Relaxed structures from a DFT study of these cases:
- a Si vacancy near the interface of nitrided SiO2 on 4H-SiC(11-20)
- a Si vacancy with added 4 H near the interface of nitrided SiO2 on 4H-SiC(11-20)

They can include metastable forms and reference structures, such as a clean host or a free molecule. Learned potentials proposed many of the starting structures, and made any amorphous part.

A periodic cell (C68H4N12O60Si106, charge -3, net moment 1 μB), relaxed in r2SCAN:
250
Lattice="10.6618 0 0 0 10.0772 0 0.2082 1.0451 27.3764" pbc="T T T"
Si 2.625 0.166 0.6
C 2.71 2.128 0.552
Si 0.933 2.879 0.638
Si 8.002 0.4 0.73
Si 9.938 5.384 0.685
Si 6.186 7.814 0.708
C 6.29 9.688 0.69
Si 6.253 2.851 0.782
N 0.865 4.643 0.84
Si 4.575 5.284 0.777
Si 0.925 7.837 0.77
N 0.993 9.602 0.834
N 7.84 2.151 0.895
N 6.2 4.605 0.882
N 4.609 7.038 0.887
N 9.997 7.136 0.882
C 0.027 2.125 2.121
C 8.92 4.666 2.113
C 7.194 7.169 2.132
C 3.607 9.657 2.115
C 8.95 9.699 2.145
Si 0.064 0.235 2.17
Si 5.364 0.261 2.2
C 5.333 2.145 2.233
Si 3.569 2.744 2.205
Si 8.896 2.775 2.178
C 3.57 4.64 2.208
Si 1.806 5.27 2.205
Si 7.15 5.282 2.197
C 1.863 7.151 2.207
Si 3.634 7.75 2.206
Si 8.968 7.797 2.179
Si 2.706 0.218 3.715
Si 8.056 0.247 3.74
C 2.679 2.117 3.714
C 8.05 2.151 3.739
Si 0.903 2.751 3.727
C 0.921 4.644 3.736
C 6.272 4.66 3.745
Si 9.808 5.283 3.734
C 4.505 7.175 3.748
C 9.818 7.184 3.734
Si 6.286 7.798 3.729
C 0.925 9.686 3.726
C 6.272 9.691 3.713
Si 6.256 2.767 3.766
Si 4.482 5.274 3.765
Si 0.944 7.793 3.756
C 7.164 7.177 5.245
C 3.6 9.685 5.249
Si 0.046 0.238 5.289
Si 5.381 0.24 5.278
C 5.367 2.136 5.274
C 10.696 2.133 5.263
Si 3.586 2.751 5.282
Si 8.922 2.762 5.298
C 3.59 4.641 5.277
C 8.925 4.651 5.263
Si 1.812 5.273 5.292
Si 7.149 5.285 5.296
C 1.828 7.17 5.271
Si 3.608 7.796 5.292
Si 8.936 7.799 5.29
C 8.931 9.689 5.266
C 2.701 2.132 6.805
C 8.034 2.138 6.818
Si 0.925 2.757 6.826
Si 6.256 2.763 6.833
C 0.926 4.645 6.811
C 6.263 4.651 6.814
Si 4.487 5.278 6.833
Si 9.813 5.283 6.832
C 4.494 7.173 6.804
C 9.823 7.175 6.806
Si 0.936 7.795 6.828
Si 6.271 7.801 6.808
C 0.934 9.685 6.813
C 6.263 9.689 6.794
Si 2.71 10.315 6.823
Si 8.039 10.318 6.832
C 5.367 2.131 8.337
C 10.697 2.133 8.345
C 3.594 4.647 8.346
C 1.838 7.172 8.33
C 7.149 7.185 8.302
C 3.599 9.687 8.342
C 8.929 9.687 8.349
Si 3.597 2.759 8.37
Si 8.918 2.762 8.386
C 8.923 4.65 8.352
Si 1.82 5.279 8.367
Si 7.147 5.301 8.383
Si 3.612 7.795 8.368
Si 8.924 7.793 8.374
Si 5.382 10.313 8.366
Si 10.701 10.315 8.38
C 2.698 2.134 9.89
C 8.03 2.132 9.905
Si 0.922 2.754 9.907
Si 6.248 2.771 9.899
C 0.927 4.642 9.883
C 6.258 4.641 9.882
Si 4.5 5.282 9.905
Si 9.804 5.289 9.92
C 4.5 7.175 9.878
C 9.849 7.178 9.869
Si 0.939 7.794 9.885
Si 6.299 7.784 9.936
C 0.936 9.685 9.903
C 6.266 9.685 9.869
Si 2.712 10.316 9.913
Si 8.034 10.309 9.924
C 7.249 7.1 11.265
C 10.701 2.117 11.427
C 5.358 2.168 11.394
Si 3.596 2.771 11.442
C 8.925 4.622 11.442
C 3.609 4.651 11.418
Si 1.833 5.276 11.424
Si 7.148 5.329 11.447
C 1.832 7.179 11.388
Si 3.631 7.808 11.436
Si 8.898 7.776 11.445
C 3.597 9.702 11.432
C 8.927 9.681 11.438
Si 5.411 10.319 11.448
Si 8.914 2.745 11.481
Si 10.691 10.294 11.475
C 6.263 9.852 12.93
C 2.663 2.142 13.018
C 8.04 2.131 13.043
Si 0.892 2.718 12.999
Si 6.252 2.764 12.984
C 0.933 4.625 12.959
C 6.281 4.663 13.019
Si 4.511 5.29 12.986
Si 9.831 5.283 12.958
C 4.366 7.117 12.979
C 9.866 7.163 12.953
Si 0.967 7.775 12.964
Si 2.701 10.33 12.989
Si 8.002 10.257 13.021
C 0.945 9.666 13.06
N 2.003 7.109 14.235
N 10.595 1.986 14.313
N 5.206 2.182 14.276
N 3.497 4.621 14.304
Si 5.358 10.467 14.312
Si 3.644 2.881 14.446
Si 1.901 5.368 14.387
N 9.001 9.566 14.357
Si 9.013 2.767 14.52
Si 7.26 5.426 14.502
Si 3.602 7.843 14.459
Si 8.883 7.769 14.488
C 3.645 9.702 14.474
Si 10.568 10.309 14.526
C 9.037 4.643 14.551
N 7.395 7.065 14.62
H 3.122 10.069 15.365
O 6.305 10.198 15.604
O 0.976 5.096 15.73
O 9.871 7.137 15.728
H 8.454 2.255 15.797
O 6.468 4.732 15.793
Si 10.037 5.514 15.867
O 4.132 7.323 15.921
O 3.105 2.516 15.984
O 0.444 9.906 16.075
O 4.157 4.661 17.149
Si 6.408 9.995 17.145
Si 5.761 4.984 17.18
Si 3.328 3.305 17.38
O 9.584 5.062 17.39
Si 4.681 7.55 17.401
O 7.814 9.343 17.568
O 5.869 6.502 17.726
O 5.199 9.058 17.665
Si 0.542 9.948 17.68
O 6.428 1.341 17.887
O 1.911 3.575 18.102
O 0.413 1.411 18.156
O 1.964 9.392 18.245
O 6.387 3.97 18.289
O 4.199 2.463 18.49
O 3.497 7.308 18.504
O 10.105 9.143 18.598
Si 5.803 2.538 18.722
Si 9.9 5.014 18.949
Si 0.953 2.651 19.002
Si 8.543 9.286 18.985
O 0.465 6.026 19.321
Si 2.772 8.489 19.311
O 10.335 3.532 19.452
O 7.908 8.031 19.797
O 8.652 5.487 19.899
O 8.268 10.579 19.956
O 3.923 9.353 20.061
O 1.817 2.154 20.287
O 6.26 2.324 20.261
O 1.819 7.897 20.5
Si 0.685 6.783 20.727
Si 8.459 6.861 20.741
Si 7.194 1.2 20.946
O 9.923 7.391 21.233
Si 4.557 9.784 21.466
O 6.144 10.139 21.475
Si 2.35 1.829 21.749
O 3.742 1.034 21.889
O 1.057 5.717 21.909
O 7.488 6.623 22.017
O 8.053 1.957 22.114
O 1.168 0.974 22.477
O 4.3 8.575 22.52
O 2.638 3.164 22.633
O 9.687 4.117 22.642
O 7.008 4.219 22.93
Si 8.329 3.272 23.018
Si 0.185 5.16 23.154
Si 6.853 5.801 23.267
O 5.313 6.306 23.535
Si 4.938 7.882 23.823
O 10.18 6.369 23.971
O 6.39 8.533 24.043
Si 1.02 10.84 24.069
Si 2.307 3.389 24.198
O 1.195 4.543 24.25
O 10.131 10.715 24.439
O 1.908 9.584 24.517
O 8.587 2.788 24.554
O 7.69 5.987 24.653
O 1.639 2.057 24.825
O 8.88 8.262 25.038
O 7.555 10.525 24.991
O 3.596 3.744 25.085
Si 9.095 6.661 25.111
O 4.003 8.218 25.117
Si 8.888 1.335 25.188
Si 7.424 8.937 25.189
Si 2.848 9.168 25.768
Si 4.032 3.991 26.623
O 9.529 6.124 26.571
O 6.89 8.405 26.606
O 3.387 10.49 26.601
O 9.153 1.317 26.77
O 5.586 3.475 26.818
H 0.406 3.618 26.771
O 4.103 5.621 26.833
O 1.878 8.365 26.781
H 5.959 11.082 27.178

A periodic cell (C68H4N12O60Si106, charge -2), relaxed in r2SCAN:
250
Lattice="10.6618 0 0 0 10.0772 0 0.2082 1.0451 27.3764" pbc="T T T"
Si 2.638 0.159 0.62
C 2.724 2.118 0.575
Si 8.02 0.387 0.745
Si 0.947 2.864 0.654
Si 9.952 5.371 0.696
Si 6.201 7.799 0.741
C 6.308 9.672 0.721
Si 6.264 2.835 0.8
Si 4.59 5.27 0.799
Si 0.942 7.826 0.785
N 7.852 2.137 0.917
N 0.878 4.628 0.859
N 6.213 4.589 0.91
N 4.626 7.022 0.921
N 10.014 7.122 0.908
N 1.009 9.59 0.86
C 0.041 2.108 2.141
C 8.936 4.649 2.13
C 3.623 9.64 2.139
Si 0.079 0.219 2.19
Si 5.38 0.243 2.226
Si 3.584 2.726 2.224
Si 8.911 2.758 2.192
C 3.585 4.623 2.233
Si 1.82 5.253 2.221
Si 7.165 5.264 2.221
C 1.879 7.134 2.227
C 7.209 7.151 2.176
Si 3.651 7.733 2.232
Si 8.985 7.779 2.202
C 8.966 9.681 2.166
C 5.348 2.127 2.257
Si 2.723 0.196 3.735
C 2.695 2.095 3.736
Si 0.919 2.73 3.742
Si 9.823 5.261 3.746
C 0.941 9.664 3.749
C 6.289 9.668 3.748
Si 8.072 0.225 3.755
C 8.065 2.128 3.756
Si 6.272 2.745 3.785
C 0.937 4.623 3.756
C 6.288 4.64 3.773
Si 4.497 5.252 3.786
C 4.521 7.153 3.784
C 9.832 7.162 3.761
Si 0.961 7.771 3.775
Si 6.302 7.776 3.779
Si 0.063 0.213 5.303
Si 5.397 0.21 5.307
C 0.05 2.107 5.28
C 5.383 2.109 5.299
Si 3.601 2.725 5.299
Si 8.938 2.735 5.307
C 3.608 4.616 5.301
C 8.941 4.625 5.278
Si 1.83 5.247 5.306
Si 7.166 5.259 5.321
C 1.846 7.145 5.298
C 7.178 7.153 5.325
Si 3.628 7.771 5.324
Si 8.953 7.774 5.313
C 3.617 9.659 5.277
C 8.947 9.663 5.285
C 2.716 2.103 6.826
C 8.046 2.107 6.828
Si 0.94 2.728 6.836
Si 6.27 2.733 6.849
C 0.944 4.617 6.828
C 6.279 4.627 6.842
Si 9.832 5.251 6.835
C 9.836 7.146 6.832
Si 0.956 7.767 6.848
C 0.949 9.656 6.832
C 6.279 9.656 6.836
Si 2.727 10.285 6.843
Si 8.054 10.29 6.84
Si 4.501 5.25 6.854
C 4.511 7.144 6.851
Si 6.284 7.77 6.905
C 5.381 2.099 8.358
C 10.706 2.1 8.355
Si 3.606 2.725 8.387
Si 8.93 2.723 8.382
C 3.613 4.616 8.369
C 8.937 4.61 8.351
Si 1.838 5.247 8.379
Si 7.168 5.261 8.398
C 1.856 7.14 8.359
Si 3.638 7.765 8.412
Si 8.94 7.768 8.384
C 3.615 9.653 8.369
C 8.941 9.655 8.357
Si 5.393 10.274 8.395
Si 10.716 10.284 8.387
C 7.169 7.151 8.475
C 2.699 2.093 9.9
C 8.037 2.095 9.905
Si 0.934 2.719 9.908
Si 6.253 2.732 9.909
C 0.937 4.607 9.889
C 6.279 4.624 9.896
Si 9.828 5.233 9.896
Si 4.5 5.251 9.93
C 4.522 7.14 9.942
C 9.851 7.126 9.862
Si 0.963 7.76 9.903
C 0.943 9.648 9.911
C 6.277 9.651 9.919
Si 2.721 10.275 9.932
Si 8.047 10.276 9.917
Si 6.276 7.779 10.145
C 5.336 2.129 11.384
C 10.714 2.085 11.43
Si 3.58 2.74 11.447
C 3.591 4.606 11.414
C 8.946 4.574 11.418
Si 1.838 5.252 11.429
C 1.851 7.149 11.392
Si 9.048 7.749 11.427
C 8.948 9.642 11.419
Si 8.934 2.7 11.46
Si 7.165 5.178 11.462
Si 3.651 7.745 11.517
C 3.594 9.661 11.452
Si 5.385 10.303 11.457
Si 10.717 10.269 11.475
C 7.345 7.028 11.767
C 6.199 4.542 12.946
Si 9.861 5.247 12.921
C 10.009 7.128 12.897
C 6.271 9.863 12.917
C 2.664 2.113 13.033
C 8.035 2.109 13.002
Si 0.896 2.69 13.006
Si 6.22 2.671 12.964
C 0.932 4.591 12.967
Si 4.433 5.299 12.977
C 4.405 7.072 12.988
Si 1.056 7.765 12.979
Si 2.712 10.305 13.004
Si 7.992 10.273 12.963
C 0.951 9.653 13.066
N 7.401 7.034 13.452
Si 7.201 5.42 14.194
Si 8.861 7.797 14.164
N 10.562 1.975 14.31
N 5.209 2.149 14.303
N 3.443 4.596 14.318
N 1.97 7.122 14.318
N 8.978 9.544 14.27
Si 5.356 10.419 14.32
Si 1.848 5.384 14.413
Si 3.632 7.778 14.425
Si 8.971 2.746 14.48
Si 3.633 2.861 14.463
C 8.941 4.636 14.47
C 3.653 9.657 14.467
Si 10.558 10.291 14.514
H 3.141 10.004 15.373
O 9.295 7.084 15.602
O 6.315 10.073 15.586
O 0.791 5.209 15.695
O 6.472 5.364 15.656
H 8.393 2.262 15.759
Si 9.835 5.527 15.819
O 4.172 7.339 15.928
O 3.119 2.508 16.011
O 0.378 9.886 16.067
O 4.199 4.707 17.021
Si 5.769 5.15 17.07
Si 6.371 9.999 17.149
Si 3.37 3.367 17.365
O 9.457 5.161 17.371
Si 4.612 7.61 17.436
O 7.756 9.328 17.596
O 5.123 9.126 17.686
Si 0.515 10.008 17.675
O 6.421 1.386 17.787
O 5.798 6.575 17.835
O 6.503 4.007 17.961
O 0.422 1.491 18.082
O 1.952 3.644 18.086
O 1.93 9.463 18.252
O 4.282 2.612 18.496
O 3.398 7.354 18.49
Si 5.9 2.65 18.596
O 10.077 9.206 18.584
Si 9.839 5.082 18.923
Si 0.952 2.724 18.956
Si 8.519 9.329 19
O 0.406 6.092 19.295
Si 2.713 8.542 19.324
O 10.312 3.595 19.361
O 7.892 8.091 19.836
O 8.604 5.532 19.897
O 8.28 10.653 19.922
O 6.421 2.51 20.121
O 3.883 9.38 20.062
O 1.765 2.222 20.271
O 1.764 7.944 20.506
Si 0.646 6.812 20.724
Si 8.428 6.9 20.763
Si 7.213 1.322 20.884
O 9.895 7.415 21.252
Si 4.544 9.867 21.436
O 6.109 10.296 21.367
Si 2.313 1.889 21.732
O 3.714 1.108 21.841
O 1.032 5.733 21.888
O 7.463 6.654 22.033
O 8.044 2.018 22.102
O 1.155 1.009 22.469
O 4.351 8.672 22.517
O 2.608 3.213 22.629
O 9.68 4.148 22.664
Si 8.319 3.31 23.04
O 6.995 4.255 22.96
Si 0.182 5.194 23.161
Si 6.838 5.838 23.292
O 5.301 6.358 23.54
Si 4.95 7.94 23.819
O 10.176 6.404 23.974
O 6.41 8.562 24.064
Si 1.006 10.873 24.063
Si 2.298 3.425 24.202
O 1.202 4.594 24.258
O 10.117 10.741 24.43
O 1.893 9.619 24.527
O 8.571 2.804 24.569
O 7.687 6.026 24.672
O 1.618 2.093 24.819
O 7.55 10.543 25.043
O 3.592 3.75 25.099
Si 9.101 6.684 25.128
O 4.001 8.26 25.105
O 8.895 8.287 25.08
Si 8.886 1.354 25.204
Si 7.433 8.952 25.225
Si 2.841 9.192 25.767
Si 4.04 3.984 26.636
O 9.543 6.124 26.581
O 6.9 8.396 26.637
O 3.392 10.501 26.614
O 9.176 1.325 26.787
O 5.594 3.463 26.839
H 0.418 3.604 26.79
O 1.89 8.372 26.789
O 4.115 5.612 26.857
H 5.971 11.062 27.21

A periodic cell (C68H4N12O60Si106, charge -2), relaxed in r2SCAN:
250
Lattice="10.6618 0 0 0 10.0772 0 0.2082 1.0451 27.3764" pbc="T T T"
Si 2.634 0.174 0.601
C 2.721 2.135 0.551
Si 0.945 2.887 0.635
Si 8.012 0.405 0.73
Si 9.95 5.392 0.684
Si 6.197 7.821 0.712
C 6.3 9.694 0.692
Si 6.265 2.859 0.775
N 0.877 4.651 0.84
Si 4.587 5.291 0.772
Si 0.932 7.847 0.775
N 1.002 9.611 0.839
N 7.853 2.157 0.893
N 6.213 4.613 0.875
N 4.621 7.045 0.892
N 10.005 7.144 0.888
C 0.039 2.135 2.122
C 8.932 4.674 2.112
C 7.204 7.178 2.141
C 3.618 9.665 2.118
C 8.961 9.708 2.149
Si 0.074 0.246 2.171
Si 5.375 0.271 2.197
C 5.346 2.154 2.23
Si 3.581 2.752 2.201
Si 8.909 2.784 2.174
C 3.582 4.649 2.207
Si 1.818 5.279 2.202
Si 7.161 5.29 2.189
C 1.874 7.16 2.211
Si 3.646 7.758 2.208
Si 8.978 7.806 2.181
Si 2.718 0.227 3.713
Si 8.067 0.258 3.737
C 2.692 2.126 3.715
C 8.062 2.16 3.738
Si 0.916 2.761 3.724
C 0.934 4.654 3.736
C 6.284 4.671 3.734
Si 9.82 5.291 3.728
C 9.83 7.193 3.739
Si 6.298 7.808 3.733
C 0.937 9.695 3.73
C 6.284 9.7 3.715
Si 6.268 2.778 3.76
Si 4.494 5.281 3.763
C 4.516 7.183 3.755
Si 0.957 7.802 3.757
Si 0.059 0.25 5.285
Si 5.395 0.251 5.272
C 0.047 2.143 5.264
C 5.38 2.145 5.272
Si 3.599 2.761 5.278
Si 8.934 2.774 5.292
C 3.602 4.651 5.28
C 8.937 4.662 5.258
Si 1.825 5.281 5.288
Si 7.161 5.291 5.281
C 1.841 7.18 5.278
C 7.177 7.187 5.259
Si 3.622 7.804 5.295
Si 8.948 7.81 5.288
C 3.614 9.694 5.253
C 8.945 9.7 5.267
C 2.712 2.143 6.808
C 8.047 2.151 6.818
Si 0.937 2.771 6.82
Si 6.267 2.783 6.826
C 0.931 4.658 6.807
C 6.283 4.667 6.789
Si 4.504 5.28 6.837
Si 9.82 5.291 6.825
C 4.507 7.181 6.818
C 9.835 7.187 6.811
Si 0.949 7.806 6.826
Si 6.285 7.808 6.815
C 0.947 9.696 6.815
C 6.279 9.696 6.792
Si 2.723 10.327 6.817
Si 8.054 10.335 6.822
C 5.373 2.134 8.329
C 10.712 2.146 8.349
C 8.937 4.665 8.348
C 1.842 7.181 8.341
C 7.174 7.194 8.331
C 3.612 9.692 8.343
C 8.947 9.703 8.348
Si 5.388 10.338 8.338
Si 3.609 2.775 8.365
Si 8.931 2.783 8.377
C 3.588 4.659 8.352
Si 1.829 5.285 8.357
Si 7.149 5.292 8.392
Si 3.619 7.802 8.367
Si 8.945 7.811 8.362
Si 10.721 10.331 8.373
C 6.2 4.639 9.76
C 2.712 2.136 9.899
C 8.039 2.158 9.902
Si 0.934 2.771 9.902
Si 6.266 2.838 9.884
C 0.948 4.658 9.876
Si 4.531 5.274 9.91
Si 9.805 5.291 9.92
C 4.511 7.182 9.893
C 9.855 7.19 9.875
Si 0.963 7.802 9.89
Si 6.285 7.806 9.882
C 0.959 9.691 9.908
C 6.279 9.711 9.852
Si 2.732 10.32 9.904
Si 8.055 10.344 9.899
C 10.709 2.137 11.43
C 5.382 2.203 11.406
Si 3.595 2.767 11.445
C 3.6 4.64 11.444
C 9.06 4.641 11.438
Si 1.823 5.266 11.432
C 1.855 7.178 11.411
C 7.231 7.315 11.373
Si 3.653 7.791 11.444
Si 8.99 7.805 11.427
C 3.623 9.697 11.441
C 8.966 9.713 11.424
Si 5.421 10.352 11.403
Si 8.908 2.815 11.455
Si 10.728 10.324 11.464
Si 9.82 5.279 12.94
Si 6.383 6.81 12.863
C 6.309 9.824 12.89
C 2.664 2.131 13.034
C 8.025 2.171 13.03
Si 0.893 2.725 12.999
Si 6.255 2.882 12.963
C 0.928 4.633 12.999
C 4.535 7.084 12.982
C 9.897 7.171 12.965
Si 1.005 7.785 12.975
Si 2.718 10.327 12.991
Si 8.052 10.307 12.976
Si 4.386 5.22 13.061
C 0.96 9.669 13.069
C 6.157 4.767 13.246
N 5.224 2.182 14.249
N 2.035 7.113 14.247
N 10.588 1.98 14.316
N 7.345 6.992 14.314
N 8.992 9.566 14.334
Si 5.38 10.476 14.308
N 3.408 4.586 14.382
Si 1.849 5.376 14.43
Si 3.645 7.802 14.437
Si 8.899 7.794 14.413
Si 9.01 2.743 14.522
Si 3.63 2.847 14.473
C 3.688 9.67 14.453
Si 10.585 10.308 14.533
C 9.027 4.623 14.568
Si 7.266 5.261 14.624
H 3.178 10.011 15.364
O 6.337 10.17 15.582
H 8.438 2.228 15.791
O 0.908 5.187 15.771
O 9.614 7.108 15.753
Si 9.963 5.5 15.911
O 4.239 7.296 15.883
O 3.145 2.461 16.019
O 6.682 4.853 16.088
O 0.424 9.892 16.081
Si 6.373 10.047 17.147
O 4.195 4.628 17.151
Si 3.338 3.282 17.406
Si 5.761 5.027 17.366
O 9.53 5.058 17.425
Si 4.633 7.598 17.407
O 5.131 9.123 17.622
O 7.75 9.359 17.596
Si 0.508 9.986 17.697
O 6.399 1.426 17.825
O 5.794 6.563 17.861
O 0.352 1.456 18.129
O 1.906 3.574 18.085
O 1.934 9.486 18.297
O 3.378 7.36 18.412
O 4.172 2.452 18.544
O 6.326 4.013 18.493
O 10.066 9.155 18.577
Si 5.771 2.531 18.793
Si 0.942 2.662 19.003
Si 9.877 5.026 18.985
Si 8.51 9.279 19.001
O 0.43 6.062 19.313
Si 2.732 8.521 19.319
O 10.341 3.553 19.472
O 7.887 8.009 19.789
O 8.632 5.482 19.936
O 8.244 10.562 19.976
O 3.953 9.283 20.064
O 1.805 2.136 20.272
O 6.21 2.232 20.308
O 1.788 7.918 20.5
Si 0.657 6.801 20.733
Si 8.435 6.864 20.771
Si 7.18 1.148 21.003
O 9.899 7.414 21.241
Si 4.551 9.736 21.485
O 6.145 10.073 21.521
Si 2.348 1.811 21.738
O 3.733 0.999 21.85
O 1.031 5.714 21.888
O 7.466 6.629 22.04
O 8.042 1.935 22.139
O 1.167 0.964 22.471
O 4.273 8.542 22.544
O 2.659 3.144 22.617
O 9.689 4.092 22.636
O 7.011 4.212 22.93
Si 8.328 3.261 23.032
Si 0.181 5.145 23.147
Si 6.844 5.788 23.29
O 5.304 6.287 23.56
Si 4.929 7.861 23.849
O 10.17 6.347 23.963
O 6.377 8.521 24.059
Si 1.025 10.837 24.068
Si 2.325 3.384 24.183
O 1.214 4.539 24.222
O 10.137 10.714 24.438
O 1.919 9.584 24.515
O 8.589 2.785 24.566
O 7.688 5.971 24.669
O 1.649 2.057 24.813
O 8.879 8.251 25.02
O 7.562 10.518 24.986
O 3.607 3.744 25.078
Si 9.096 6.653 25.112
O 3.999 8.207 25.14
Si 8.894 1.328 25.191
Si 7.427 8.931 25.19
Si 2.849 9.171 25.775
Si 4.043 3.996 26.617
O 9.542 6.129 26.571
O 6.913 8.406 26.617
O 3.392 10.493 26.604
O 9.161 1.309 26.773
O 5.597 3.479 26.814
H 0.416 3.625 26.77
O 4.113 5.625 26.831
O 1.875 8.371 26.786
H 5.97 11.087 27.179
